Relaxed structures from a DFT study of Re on Cu's site at the 1/2⟨110⟩ 60° dislocation in Cu (Fm-3m)

They can include metastable forms and reference structures, such as a clean host or a free molecule. Learned potentials proposed many of the starting structures, and made any amorphous part.

The defect in the dipole's cell (Cu629Re), relaxed in PBEsol with the first 426 atoms held:
630
Lattice="38.3183 0 -0.6299 1.134 24.7042 0.6525 0 0 7.559" pbc="T T T"
Cu 18.339 0.992 -0.262
Cu 37.302 9.267 -0.253
Cu 22.832 0.849 -0.23
Cu 27.319 0.823 -0.156
Cu 19.851 2.97 -0.183
Cu 34.447 11.239 -0.177
Cu 31.819 0.883 -0.057
Cu 24.316 2.868 -0.147
Cu 28.772 2.868 -0.083
Cu 25.798 4.902 -0.086
Cu 21.376 4.965 -0.121
Cu 16.905 5.121 -0.135
Cu 22.924 6.986 -0.073
Cu 27.272 6.958 -0.053
Cu 31.613 7.018 -0.056
Cu 18.603 7.118 -0.092
Cu 35.933 7.139 -0.117
Cu 33.022 9.123 -0.106
Cu 30.176 11.139 -0.064
Cu 31.607 13.244 -0.091
Cu 33.232 2.956 -0.027
Cu 37.722 3.107 0.033
Cu 30.205 4.933 -0.049
Cu 34.618 5.036 -0.019
Cu 24.434 9.028 -0.037
Cu 28.729 9.04 -0.048
Cu 20.152 9.137 -0.045
Cu 25.911 11.092 -0.016
Cu 21.645 11.161 -0.004
Cu 23.115 13.19 0.03
Cu 27.36 13.18 -0.005
Cu 28.777 15.287 0.007
Cu 30.151 17.4 0.036
Cu 24.568 15.238 0.063
Cu 20.353 15.375 0.083
Cu 25.974 17.339 0.115
Cu 21.868 17.389 0.132
Cu 24.024 19.441 0.17
Cu 28.649 19.459 0.201
Cu 1.882 7.311 0.271
Cu 25.514 21.459 0.269
Cu 22.476 23.546 0.329
Cu 30.078 21.494 0.379
Cu 26.986 23.493 0.387
Cu 31.522 23.528 0.525
Cu 0.779 5.183 0.729
Cu 3.948 3.23 0.837
Cu 20.588 0.906 1.011
Cu 16.083 1.089 0.986
Cu 11.574 1.232 0.953
Cu 8.514 3.272 1.002
Cu 5.376 5.264 1.049
Cu 25.073 0.823 1.06
Cu 22.087 2.905 1.091
Cu 26.544 2.857 1.143
Cu 17.604 3.058 1.067
Cu 13.071 3.241 1.051
Cu 19.151 5.034 1.129
Cu 14.624 5.216 1.125
Cu 9.965 5.306 1.124
Cu 38.073 7.225 1.056
Cu 35.164 9.186 1.094
Cu 33.741 13.292 1.095
Cu 29.57 0.842 1.157
Cu 34.068 0.947 1.237
Cu 31.001 2.902 1.207
Cu 23.59 4.921 1.154
Cu 28.002 4.907 1.194
Cu 32.408 4.977 1.225
Cu 20.756 7.04 1.176
Cu 25.098 6.959 1.198
Cu 29.444 6.98 1.209
Cu 33.777 7.071 1.185
Cu 16.478 7.215 1.163
Cu 8.213 7.37 1.197
Cu 12.332 7.409 1.169
Cu 26.582 9.021 1.222
Cu 22.288 9.067 1.22
Cu 30.876 9.075 1.191
Cu 18.027 9.23 1.212
Cu 13.807 9.441 1.219
Cu 28.043 11.108 1.226
Cu 32.311 11.181 1.15
Cu 29.481 13.21 1.22
Cu 30.89 15.311 1.211
Cu 32.265 17.403 1.168
Cu 35.471 3.026 1.258
Cu 36.843 5.107 1.274
Cu 23.778 11.107 1.253
Cu 19.519 11.247 1.256
Cu 15.279 11.455 1.26
Cu 25.239 13.164 1.277
Cu 20.992 13.262 1.296
Cu 16.753 13.47 1.3
Cu 22.46 15.28 1.336
Cu 26.672 15.254 1.301
Cu 18.243 15.485 1.344
Cu 4.005 7.338 1.35
Cu 23.921 17.324 1.386
Cu 28.05 17.378 1.352
Cu 19.789 17.499 1.393
Cu 15.524 17.684 1.382
Cu 26.353 19.438 1.435
Cu 21.692 19.502 1.432
Cu 17.148 19.687 1.429
Cu 30.935 19.482 1.532
Cu 23.237 21.484 1.509
Cu 18.7 21.659 1.49
Cu 14.21 21.822 1.469
Cu 15.713 23.815 1.548
Cu 27.796 21.473 1.567
Cu 24.729 23.501 1.611
Cu 20.22 23.628 1.573
Cu 32.362 21.517 1.75
Cu 29.252 23.505 1.707
Cu 33.785 23.576 1.852
Cu 1.669 3.186 1.986
Cu 13.827 1.177 2.232
Cu 6.231 3.251 2.2
Cu 3.078 5.236 2.17
Cu 22.832 0.849 2.29
Cu 18.339 0.992 2.257
Cu 19.851 2.97 2.336
Cu 15.343 3.156 2.32
Cu 10.794 3.279 2.294
Cu 37.302 9.267 2.267
Cu 34.447 11.239 2.343
Cu 27.319 0.823 2.363
Cu 24.316 2.868 2.373
Cu 28.772 2.868 2.437
Cu 25.798 4.902 2.434
Cu 21.376 4.965 2.399
Cu 16.905 5.121 2.384
Cu 7.662 5.286 2.365
Cu 12.299 5.29 2.387
Cu 22.924 6.986 2.447
Cu 18.603 7.118 2.427
Cu 35.933 7.139 2.403
Cu 14.389 7.326 2.424
Cu 10.282 7.41 2.438
Cu 33.022 9.123 2.414
Cu 31.607 13.244 2.429
Cu 33.018 15.344 2.383
Cu 31.819 0.883 2.463
Cu 33.232 2.956 2.492
Cu 30.205 4.933 2.47
Cu 34.618 5.036 2.501
Cu 27.272 6.958 2.466
Cu 31.613 7.018 2.463
Cu 6.117 7.343 2.503
Cu 24.434 9.028 2.483
Cu 28.729 9.04 2.472
Cu 20.152 9.137 2.475
Cu 15.915 9.339 2.473
Cu 11.7 9.499 2.49
Cu 25.911 11.092 2.504
Cu 30.176 11.139 2.456
Cu 21.645 11.161 2.515
Cu 17.398 11.351 2.517
Cu 13.156 11.537 2.525
Cu 23.115 13.19 2.549
Cu 27.36 13.18 2.514
Cu 28.777 15.287 2.526
Cu 37.722 3.107 2.552
Cu 18.872 13.364 2.558
Cu 14.627 13.561 2.56
Cu 24.568 15.238 2.583
Cu 20.353 15.375 2.603
Cu 16.121 15.583 2.602
Cu 25.974 17.339 2.635
Cu 30.151 17.4 2.555
Cu 21.868 17.389 2.652
Cu 17.672 17.601 2.65
Cu 24.025 19.441 2.689
Cu 28.649 19.459 2.72
Cu 19.401 19.596 2.692
Cu 14.919 19.76 2.68
Cu 16.449 21.751 2.742
Cu 1.882 7.311 2.79
Cu 25.514 21.459 2.788
Cu 20.964 21.561 2.758
Cu 22.476 23.546 2.849
Cu 17.964 23.725 2.821
Cu 13.468 23.881 2.791
Cu 30.078 21.494 2.898
Cu 26.986 23.493 2.907
Cu 31.522 23.528 3.045
Cu 0.779 5.183 3.249
Cu 3.948 3.23 3.357
Cu 20.588 0.906 3.531
Cu 16.083 1.089 3.505
Cu 11.574 1.232 3.472
Cu 8.514 3.272 3.521
Cu 25.073 0.823 3.579
Cu 22.087 2.905 3.61
Cu 17.604 3.058 3.587
Cu 13.071 3.241 3.571
Cu 19.151 5.034 3.649
Cu 14.624 5.216 3.644
Cu 5.376 5.264 3.569
Cu 9.965 5.306 3.644
Cu 38.073 7.225 3.576
Cu 35.164 9.186 3.614
Cu 33.741 13.292 3.615
Cu 29.57 0.842 3.676
Cu 26.544 2.857 3.662
Cu 31.001 2.902 3.727
Cu 23.59 4.921 3.674
Cu 28.002 4.907 3.713
Cu 32.408 4.977 3.744
Cu 20.756 7.04 3.696
Cu 25.098 6.959 3.718
Cu 29.444 6.98 3.729
Cu 33.777 7.071 3.705
Cu 16.478 7.215 3.683
Cu 8.213 7.37 3.717
Cu 12.332 7.409 3.689
Cu 26.582 9.021 3.741
Cu 22.288 9.067 3.739
Cu 30.876 9.075 3.711
Cu 18.027 9.23 3.732
Cu 13.807 9.441 3.739
Cu 28.043 11.108 3.746
Cu 32.311 11.181 3.669
Cu 29.481 13.21 3.74
Cu 30.89 15.311 3.731
Cu 32.265 17.403 3.688
Cu 34.068 0.947 3.757
Cu 35.471 3.026 3.777
Cu 36.843 5.107 3.793
Cu 23.778 11.107 3.772
Cu 19.519 11.247 3.776
Cu 15.279 11.455 3.779
Cu 25.239 13.164 3.796
Cu 20.992 13.262 3.816
Cu 16.753 13.47 3.819
Cu 26.672 15.254 3.821
Cu 4.005 7.338 3.87
Cu 22.46 15.28 3.855
Cu 18.243 15.485 3.864
Cu 23.921 17.324 3.905
Cu 28.05 17.378 3.872
Cu 19.789 17.499 3.913
Cu 15.524 17.684 3.902
Cu 17.148 19.687 3.948
Cu 26.353 19.438 3.955
Cu 21.692 19.502 3.951
Cu 23.237 21.484 4.028
Cu 18.7 21.659 4.01
Cu 14.21 21.822 3.989
Cu 30.935 19.482 4.052
Cu 27.796 21.473 4.087
Cu 24.729 23.501 4.13
Cu 20.22 23.628 4.093
Cu 15.713 23.815 4.068
Cu 29.252 23.505 4.226
Cu 32.362 21.517 4.27
Cu 33.785 23.576 4.372
Cu 1.669 3.186 4.505
Cu 6.231 3.251 4.719
Cu 3.078 5.236 4.69
Cu 22.832 0.849 4.81
Cu 18.339 0.992 4.777
Cu 13.827 1.177 4.751
Cu 15.343 3.156 4.84
Cu 10.794 3.279 4.814
Cu 37.302 9.267 4.786
Cu 27.319 0.823 4.883
Cu 24.316 2.868 4.892
Cu 19.851 2.97 4.856
Cu 21.376 4.965 4.919
Cu 16.905 5.121 4.904
Cu 7.662 5.286 4.885
Cu 12.299 5.29 4.907
Cu 18.603 7.118 4.947
Cu 35.933 7.139 4.922
Cu 14.389 7.326 4.943
Cu 33.022 9.123 4.934
Cu 34.447 11.239 4.862
Cu 31.607 13.244 4.948
Cu 33.018 15.344 4.902
Cu 31.819 0.883 4.982
Cu 28.772 2.868 4.956
Cu 33.232 2.956 5.012
Cu 25.798 4.902 4.953
Cu 30.205 4.933 4.99
Cu 34.618 5.036 5.02
Cu 22.924 6.986 4.966
Cu 27.272 6.958 4.986
Cu 31.613 7.018 4.983
Cu 6.117 7.343 5.022
Cu 10.282 7.41 4.958
Cu 24.434 9.028 5.003
Cu 28.729 9.04 4.992
Cu 20.152 9.137 4.994
Cu 15.915 9.339 4.992
Cu 11.7 9.499 5.01
Cu 25.911 11.092 5.023
Cu 30.176 11.139 4.975
Cu 21.645 11.161 5.035
Cu 17.398 11.351 5.037
Cu 13.156 11.537 5.045
Cu 27.36 13.18 5.034
Cu 28.777 15.287 5.046
Cu 37.722 3.107 5.072
Cu 23.115 13.19 5.069
Cu 18.872 13.364 5.078
Cu 14.627 13.561 5.08
Cu 24.568 15.238 5.102
Cu 20.353 15.375 5.122
Cu 16.121 15.583 5.122
Cu 30.151 17.4 5.075
Cu 25.974 17.339 5.155
Cu 21.868 17.389 5.172
Cu 17.672 17.601 5.17
Cu 24.024 19.441 5.209
Cu 28.649 19.459 5.24
Cu 19.401 19.596 5.211
Cu 14.919 19.76 5.199
Cu 1.882 7.311 5.31
Cu 25.514 21.459 5.308
Cu 20.964 21.561 5.278
Cu 16.449 21.751 5.262
Cu 17.964 23.725 5.341
Cu 13.468 23.881 5.311
Cu 30.078 21.494 5.418
Cu 22.476 23.546 5.368
Cu 26.986 23.493 5.427
Cu 31.522 23.528 5.564
Cu 0.779 5.183 5.768
Cu 3.948 3.23 5.877
Cu 16.083 1.089 6.025
Cu 11.574 1.232 5.992
Cu 8.514 3.272 6.041
Cu 25.073 0.823 6.099
Cu 20.588 0.906 6.05
Cu 22.087 2.905 6.13
Cu 17.604 3.058 6.107
Cu 13.071 3.241 6.09
Cu 5.376 5.264 6.088
Cu 38.073 7.225 6.096
Cu 35.164 9.186 6.133
Cu 33.741 13.292 6.134
Cu 29.57 0.842 6.196
Cu 26.544 2.857 6.182
Cu 31.001 2.902 6.247
Cu 23.59 4.921 6.194
Cu 28.002 4.907 6.233
Cu 19.151 5.034 6.168
Cu 14.624 5.216 6.164
Cu 9.965 5.306 6.164
Cu 20.756 7.04 6.215
Cu 25.098 6.959 6.237
Cu 29.444 6.98 6.249
Cu 33.777 7.071 6.224
Cu 16.478 7.215 6.202
Cu 8.213 7.37 6.236
Cu 12.332 7.409 6.209
Cu 30.876 9.075 6.231
Cu 32.311 11.181 6.189
Cu 32.265 17.403 6.207
Cu 34.068 0.947 6.277
Cu 35.471 3.026 6.297
Cu 32.408 4.977 6.264
Cu 36.843 5.107 6.313
Cu 26.582 9.021 6.261
Cu 22.288 9.067 6.259
Cu 18.027 9.23 6.251
Cu 13.807 9.441 6.258
Cu 23.778 11.107 6.292
Cu 28.043 11.108 6.265
Cu 19.519 11.247 6.296
Cu 15.279 11.455 6.299
Cu 25.239 13.164 6.316
Cu 29.481 13.21 6.259
Cu 20.992 13.262 6.335
Cu 16.753 13.47 6.339
Cu 26.672 15.254 6.34
Cu 30.89 15.311 6.251
Cu 4.005 7.338 6.389
Cu 22.46 15.28 6.375
Cu 18.243 15.485 6.384
Cu 23.921 17.324 6.425
Cu 28.05 17.378 6.392
Cu 19.789 17.499 6.433
Cu 15.524 17.684 6.422
Cu 26.353 19.438 6.475
Cu 21.692 19.502 6.471
Cu 17.148 19.687 6.468
Cu 23.237 21.484 6.548
Cu 18.7 21.659 6.53
Cu 14.21 21.822 6.509
Cu 30.935 19.482 6.572
Cu 27.796 21.473 6.606
Cu 24.729 23.501 6.65
Cu 20.22 23.628 6.614
Cu 15.713 23.815 6.588
Cu 29.252 23.505 6.746
Cu 32.362 21.517 6.789
Cu 33.785 23.576 6.892
Cu 1.669 3.186 7.025
Cu 6.231 3.251 7.239
Cu 3.078 5.236 7.209
Cu 13.827 1.177 7.271
Cu 10.794 3.279 7.334
Cu 15.343 3.156 7.359
Cu 7.662 5.286 7.405
Cu 12.299 5.29 7.426
Cu 33.018 15.344 7.422
Cu 6.117 7.343 7.542
Cu 14.389 7.326 7.463
Cu 10.282 7.41 7.478
Cu 15.915 9.339 7.512
Cu 11.7 9.499 7.53
Cu 17.398 11.351 7.556
Cu 13.156 11.537 7.565
Cu 18.872 13.364 7.599
Cu 14.627 13.561 7.599
Cu 16.121 15.583 7.641
Cu 17.672 17.601 7.689
Cu 19.401 19.596 7.732
Cu 14.919 19.76 7.72
Cu 20.964 21.561 7.798
Cu 16.449 21.751 7.781
Cu 13.468 23.881 7.83
Cu 17.964 23.725 7.86
Cu 36.319 1.028 0.006
Cu 33.237 19.515 0.436
Cu 34.637 21.572 0.59
Cu 36.043 23.651 0.635
Cu 2.517 1.182 0.718
Cu 37.768 19.652 0.664
Cu 39.143 21.736 0.674
Cu 36.514 17.537 0.843
Cu 7.054 1.239 0.868
Cu 38.009 13.444 0.907
Cu 36.582 11.314 0.997
Cu 35.152 15.406 1.003
Cu 9.596 9.492 1.249
Cu 5.38 9.431 1.328
Cu 6.792 11.531 1.327
Cu 11.032 11.575 1.277
Cu 8.232 13.635 1.326
Cu 12.496 13.624 1.303
Cu 5.414 15.645 1.347
Cu 9.701 15.719 1.335
Cu 13.989 15.658 1.337
Cu 6.872 17.767 1.335
Cu 3.87 19.798 1.323
Cu 2.231 23.814 1.325
Cu 2.534 11.459 1.441
Cu 3.965 13.558 1.392
Cu 1.102 15.567 1.444
Cu 2.47 17.686 1.35
Cu 11.192 17.779 1.361
Cu 8.3 19.841 1.367
Cu 12.706 19.812 1.406
Cu 5.295 21.858 1.355
Cu 9.755 21.884 1.422
Cu 6.732 23.907 1.413
Cu 1.119 9.351 1.523
Cu 11.227 23.914 1.506
Cu 0.259 1.109 1.929
Cu 35.523 19.576 1.855
Cu 36.897 21.654 1.903
Cu 38.296 23.737 1.925
Cu 38.651 17.618 2.028
Cu 4.785 1.22 2.053
Cu 9.321 1.252 2.181
Cu 38.714 11.392 2.162
Cu 37.283 15.491 2.155
Cu 34.389 17.446 2.241
Cu 35.876 13.361 2.262
Cu 36.319 1.028 2.526
Cu 7.491 9.459 2.54
Cu 4.666 11.495 2.633
Cu 8.912 11.562 2.556
Cu 6.101 13.595 2.611
Cu 10.363 13.649 2.57
Cu 3.241 15.609 2.649
Cu 7.556 15.702 2.601
Cu 11.848 15.705 2.594
Re 4.671 17.732 2.609
Cu 13.361 17.744 2.632
Cu 9.027 17.786 2.612
Cu 1.663 19.727 2.578
Cu 6.105 19.84 2.612
Cu 10.503 19.84 2.649
Cu 3.061 21.811 2.589
Cu 7.534 21.889 2.65
Cu 4.482 23.878 2.623
Cu 3.255 9.404 2.669
Cu 1.824 13.508 2.715
Cu 11.982 21.867 2.711
Cu 8.989 23.926 2.726
Cu 33.236 19.514 2.956
Cu 34.636 21.571 3.109
Cu 2.518 1.182 3.239
Cu 37.767 19.653 3.182
Cu 39.143 21.737 3.193
Cu 36.042 23.65 3.154
Cu 7.054 1.239 3.388
Cu 38.01 13.446 3.427
Cu 36.515 17.537 3.362
Cu 36.582 11.313 3.518
Cu 35.152 15.406 3.524
Cu 9.596 9.491 3.769
Cu 6.792 11.531 3.846
Cu 11.032 11.574 3.796
Cu 8.232 13.635 3.845
Cu 12.496 13.624 3.822
Cu 2.232 23.815 3.845
Cu 5.38 9.431 3.85
Cu 3.964 13.558 3.915
Cu 5.41 15.646 3.889
Cu 9.7 15.72 3.854
Cu 13.989 15.658 3.858
Cu 2.475 17.685 3.895
Cu 6.873 17.766 3.88
Cu 11.192 17.778 3.881
Cu 3.87 19.8 3.864
Cu 8.301 19.842 3.89
Cu 12.706 19.812 3.927
Cu 5.296 21.859 3.877
Cu 9.755 21.886 3.943
Cu 6.733 23.907 3.934
Cu 1.119 9.35 4.044
Cu 2.533 11.458 3.962
Cu 1.102 15.568 3.966
Cu 11.227 23.915 4.026
Cu 0.257 1.114 4.446
Cu 35.525 19.575 4.375
Cu 36.895 21.655 4.422
Cu 38.297 23.736 4.445
Cu 4.785 1.219 4.572
Cu 38.648 17.621 4.554
Cu 9.317 1.247 4.701
Cu 38.717 11.398 4.681
Cu 37.287 15.493 4.676
Cu 35.876 13.362 4.781
Cu 34.384 17.446 4.757
Cu 36.321 1.028 5.046
Cu 7.492 9.456 5.058
Cu 8.912 11.564 5.075
Cu 6.104 13.592 5.136
Cu 10.365 13.646 5.089
Cu 7.558 15.699 5.123
Cu 11.846 15.705 5.114
Cu 4.67 17.731 5.146
Cu 13.365 17.744 5.149
Cu 9.03 17.784 5.137
Cu 1.662 19.728 5.101
Cu 6.087 19.816 5.133
Cu 3.057 21.813 5.114
Cu 4.481 23.872 5.143
Cu 3.256 9.404 5.189
Cu 4.667 11.5 5.154
Cu 1.83 13.519 5.235
Cu 3.253 15.628 5.173
Cu 10.498 19.838 5.169
Cu 7.522 21.874 5.169
Cu 11.981 21.867 5.23
Cu 8.98 23.918 5.246
Cu 33.24 19.514 5.477
Cu 34.636 21.572 5.629
Cu 37.764 19.654 5.702
Cu 39.14 21.738 5.714
Cu 36.042 23.652 5.675
Cu 2.518 1.179 5.758
Cu 7.054 1.24 5.908
Cu 38.01 13.445 5.947
Cu 36.502 17.538 5.88
Cu 36.582 11.313 6.036
Cu 35.153 15.407 6.043
Cu 9.595 9.493 6.289
Cu 11.033 11.572 6.316
Cu 12.498 13.623 6.342
Cu 5.38 9.431 6.369
Cu 6.796 11.521 6.366
Cu 3.967 13.57 6.432
Cu 8.235 13.633 6.364
Cu 5.408 15.666 6.397
Cu 9.702 15.718 6.373
Cu 13.988 15.659 6.378
Cu 2.493 17.687 6.402
Cu 6.849 17.763 6.387
Cu 11.204 17.778 6.4
Cu 3.875 19.781 6.373
Cu 8.29 19.834 6.409
Cu 12.705 19.812 6.446
Cu 5.292 21.848 6.396
Cu 2.226 23.824 6.364
Cu 2.533 11.461 6.481
Cu 1.109 15.573 6.484
Cu 9.753 21.883 6.462
Cu 6.732 23.905 6.453
Cu 11.227 23.914 6.546
Cu 1.119 9.351 6.563
Cu 35.526 19.576 6.896
Cu 36.895 21.656 6.943
Cu 0.257 1.114 6.97
Cu 38.298 23.736 6.966
Cu 4.784 1.219 7.092
Cu 38.643 17.62 7.061
Cu 9.317 1.247 7.22
Cu 38.717 11.397 7.2
Cu 37.287 15.493 7.194
Cu 35.876 13.362 7.3
Cu 34.386 17.447 7.282
Cu 7.492 9.455 7.581
Cu 8.912 11.565 7.595
Cu 6.105 13.593 7.645
Cu 10.365 13.647 7.609
Cu 7.559 15.698 7.638
Cu 11.846 15.705 7.633
Cu 4.669 17.73 7.631
Cu 9.03 17.783 7.644
Cu 1.661 19.726 7.615
Cu 6.085 19.815 7.646
Cu 3.057 21.812 7.622
Cu 3.255 9.405 7.708
Cu 4.666 11.501 7.671
Cu 3.254 15.629 7.687
Cu 13.365 17.744 7.673
Cu 10.498 19.837 7.687
Cu 7.522 21.874 7.688
Cu 4.481 23.873 7.662
Cu 1.829 13.52 7.755
Cu 11.981 21.867 7.75
Cu 8.981 23.918 7.765

The defect in the perfect supercell (Cu242Re), relaxed in PBEsol with the first 39 atoms held:
243
Lattice="19.6389 0 1.2598 10.9105 18.5157 1.2598 0 0 7.559" pbc="T T T"
Cu 6.546 6.172 1.26
Cu 8.001 8.229 1.26
Cu 7.274 4.115 2.52
Cu 8.728 6.172 2.52
Cu 5.819 8.229 2.52
Cu 10.183 8.229 2.52
Cu 16.002 10.287 2.52
Cu 20.366 10.287 2.52
Cu 17.457 12.344 2.52
Cu 18.912 14.401 2.52
Cu 6.546 6.172 3.78
Cu 8.001 8.229 3.78
Cu 18.184 10.287 3.78
Cu 22.548 10.287 3.78
Cu 19.639 12.344 3.78
Cu 7.274 4.115 5.039
Cu 8.728 6.172 5.039
Cu 5.819 8.229 5.039
Cu 10.183 8.229 5.039
Cu 16.002 10.287 5.039
Cu 20.366 10.287 5.039
Cu 17.457 12.344 5.039
Cu 18.912 14.401 5.039
Cu 6.546 6.172 6.299
Cu 8.001 8.229 6.299
Cu 18.184 10.287 6.299
Cu 22.548 10.287 6.299
Cu 19.639 12.344 6.299
Cu 7.274 4.115 7.559
Cu 8.728 6.172 7.559
Cu 5.819 8.229 7.559
Cu 10.183 8.229 7.559
Cu 16.002 10.287 7.559
Cu 20.366 10.287 7.559
Cu 17.457 12.344 7.559
Cu 18.912 14.401 7.559
Cu 18.184 10.287 8.819
Cu 22.548 10.287 8.819
Cu 19.639 12.344 8.819
Cu 0.027 -0.001 0.012
Cu 2.198 0 1.265
Cu 6.55 0 1.257
Cu 10.906 0.001 1.26
Cu 15.245 -0.001 1.273
Cu 3.643 2.058 1.26
Cu 8.002 2.057 1.261
Cu 12.363 2.057 1.259
Cu 16.72 2.085 1.273
Cu 5.094 4.115 1.26
Cu 9.456 4.114 1.26
Cu 13.818 4.116 1.26
Cu 10.91 6.172 1.26
Cu 15.272 6.176 1.26
Cu 12.365 8.228 1.259
Cu 9.456 10.283 1.26
Cu 13.82 10.288 1.26
Cu 10.912 12.34 1.261
Cu 12.367 14.4 1.261
Cu 4.38 0 2.52
Cu 8.724 0 2.518
Cu 13.076 0.001 2.526
Cu 17.457 0 2.538
Cu 1.458 2.054 2.519
Cu 5.821 2.057 2.52
Cu 10.184 2.057 2.52
Cu 14.537 2.062 2.522
Cu 18.913 2.059 2.524
Cu 2.911 4.114 2.519
Cu 11.635 4.115 2.519
Cu 15.995 4.128 2.526
Cu 20.366 4.114 2.52
Cu 4.364 6.172 2.52
Cu 13.09 6.172 2.52
Cu 17.455 6.177 2.521
Cu 21.821 6.172 2.519
Cu 14.545 8.234 2.519
Cu 18.912 8.231 2.52
Cu 23.276 8.229 2.52
Cu 7.274 10.285 2.52
Cu 11.64 10.282 2.519
Cu 24.73 10.285 2.521
Cu 8.73 12.339 2.521
Cu 13.095 12.344 2.52
Cu 21.82 12.345 2.52
Cu 26.184 12.34 2.522
Cu 10.191 14.389 2.528
Cu 14.55 14.401 2.52
Cu 23.272 14.401 2.521
Cu 27.638 14.389 2.523
Cu 29.101 16.429 2.533
Cu 11.647 16.455 2.523
Cu 16.004 16.459 2.521
Cu 20.363 16.459 2.522
Cu 24.721 16.455 2.522
Cu 2.199 -0.001 3.774
Cu 6.551 0 3.782
Cu 10.895 0 3.78
Cu 15.266 0.003 3.78
Cu 3.64 2.057 3.779
Cu 8.003 2.057 3.778
Cu 12.361 2.058 3.78
Cu 16.724 2.063 3.78
Cu 5.094 4.114 3.779
Cu 9.454 4.116 3.779
Cu 13.815 4.117 3.779
Cu 18.18 4.117 3.78
Cu 10.909 6.171 3.78
Cu 15.269 6.185 3.779
Cu 19.64 6.174 3.78
Cu 12.366 8.228 3.78
Cu 16.729 8.232 3.78
Cu 21.095 8.231 3.78
Cu 9.457 10.284 3.78
Cu 13.819 10.288 3.78
Cu 10.917 12.331 3.78
Cu 15.276 12.345 3.78
Cu 24.004 12.346 3.78
Cu 12.37 14.399 3.781
Cu 16.732 14.4 3.78
Cu 21.092 14.402 3.78
Cu 25.458 14.403 3.781
Cu 13.825 16.458 3.78
Cu 18.182 16.459 3.781
Cu 22.546 16.459 3.78
Cu 26.911 16.457 3.786
Cu 10.92 18.513 3.78
Cu 0.03 0.001 5.028
Cu 4.369 0 5.04
Cu 8.725 0 5.042
Cu 13.077 0 5.035
Cu 17.457 0 5.023
Cu 1.464 2.061 5.038
Cu 5.823 2.057 5.038
Cu 10.181 2.057 5.038
Cu 14.539 2.062 5.037
Cu 18.914 2.058 5.034
Cu 2.913 4.115 5.039
Cu 11.636 4.115 5.039
Cu 15.995 4.127 5.032
Cu 20.366 4.112 5.038
Cu 4.365 6.171 5.039
Cu 13.091 6.172 5.04
Cu 17.455 6.177 5.038
Cu 21.82 6.169 5.039
Cu 14.545 8.234 5.041
Cu 18.911 8.231 5.04
Cu 23.274 8.227 5.039
Cu 7.274 10.285 5.04
Cu 11.64 10.282 5.04
Cu 24.728 10.284 5.039
Cu 8.73 12.339 5.039
Cu 13.095 12.344 5.04
Cu 21.821 12.344 5.04
Cu 26.184 12.341 5.04
Cu 10.19 14.389 5.034
Cu 14.551 14.401 5.04
Cu 23.274 14.402 5.04
Cu 27.644 14.399 5.04
Cu 11.648 16.454 5.038
Cu 16.002 16.459 5.04
Cu 20.365 16.459 5.039
Cu 24.727 16.462 5.041
Cu 29.101 16.453 5.04
Cu 2.193 0.002 6.3
Cu 6.546 0 6.301
Cu 10.907 0.001 6.299
Cu 15.248 0.001 6.288
Cu 3.646 2.059 6.299
Cu 8.001 2.057 6.299
Cu 12.362 2.056 6.299
Cu 16.724 2.087 6.287
Cu 5.094 4.114 6.3
Cu 9.456 4.114 6.298
Cu 13.818 4.116 6.299
Cu 18.186 4.127 6.296
Cu 10.909 6.172 6.299
Cu 15.273 6.176 6.299
Cu 19.64 6.176 6.298
Cu 12.365 8.228 6.3
Cu 16.729 8.233 6.299
Cu 21.094 8.231 6.298
Cu 9.456 10.283 6.298
Cu 13.82 10.288 6.3
Cu 10.913 12.34 6.3
Cu 15.275 12.344 6.3
Cu 24.003 12.345 6.3
Cu 12.368 14.4 6.3
Cu 16.73 14.402 6.3
Cu 21.092 14.402 6.3
Cu 25.459 14.402 6.3
Cu 13.823 16.459 6.301
Cu 18.183 16.459 6.298
Cu 22.543 16.458 6.3
Cu 26.911 16.457 6.296
Cu 29.105 16.431 7.547
Cu 4.369 0 7.56
Cu 8.729 0 7.558
Cu 13.082 -0.001 7.559
Re 17.457 0 7.56
Cu 1.465 2.061 7.56
Cu 5.825 2.057 7.559
Cu 10.181 2.058 7.559
Cu 14.541 2.062 7.559
Cu 18.928 2.084 7.56
Cu 2.911 4.116 7.559
Cu 11.637 4.114 7.559
Cu 15.999 4.127 7.559
Cu 20.376 4.128 7.558
Cu 4.365 6.172 7.559
Cu 13.091 6.173 7.559
Cu 17.457 6.181 7.559
Cu 21.826 6.18 7.559
Cu 14.547 8.231 7.559
Cu 18.912 8.232 7.559
Cu 23.279 8.234 7.559
Cu 7.273 10.284 7.559
Cu 11.638 10.286 7.559
Cu 24.732 10.288 7.559
Cu 8.728 12.335 7.559
Cu 13.094 12.343 7.56
Cu 21.82 12.345 7.559
Cu 26.186 12.342 7.559
Cu 10.187 14.389 7.56
Cu 14.548 14.402 7.56
Cu 23.275 14.401 7.559
Cu 27.64 14.39 7.558
Cu 11.645 16.454 7.56
Cu 16.005 16.458 7.56
Cu 20.361 16.459 7.559
Cu 24.721 16.455 7.559
Cu 18.185 4.126 8.821
Cu 19.639 6.174 8.819
Cu 16.729 8.233 8.82
Cu 21.093 8.229 8.819
Cu 15.276 12.345 8.819
Cu 23.999 12.337 8.819
Cu 16.73 14.402 8.82
Cu 21.092 14.402 8.819
Cu 25.449 14.389 8.821
Cu 26.897 16.432 8.819
Cu 13.824 16.46 8.82
Cu 18.184 16.459 8.82
Cu 22.539 16.457 8.82
